Relaxed structures from a DFT study of gaseous MoO2HCl; name: chlorohydridodioxomolybdenum

They can include metastable forms and fragments. An ion may have rearranged or come apart. Learned potentials proposed many of the starting structures.

The cation of Mo(O)2HCl (1 Cl, 1 H, 1 Mo and 2 O atoms, charge +1, doublet), relaxed in ωB97X-D3(BJ):
5
pbc="F F F"
Mo -0.559 -0.286 -0.214
O 0.964 -0.478 0.714
O -0.326 -0.091 -1.808
H 1.915 -0.298 0.747
Cl -1.994 1.153 0.561

The anion of Mo(O)2HCl (1 Cl, 1 H, 1 Mo and 2 O atoms, charge -1, doublet), relaxed in ωB97X-D3(BJ):
5
pbc="F F F"
Mo 0.083 -0.115 -0.174
O 0.663 -1.708 0.043
O 0.241 0.637 -1.701
H 0.99 0.855 0.917
Cl -1.977 0.332 0.916
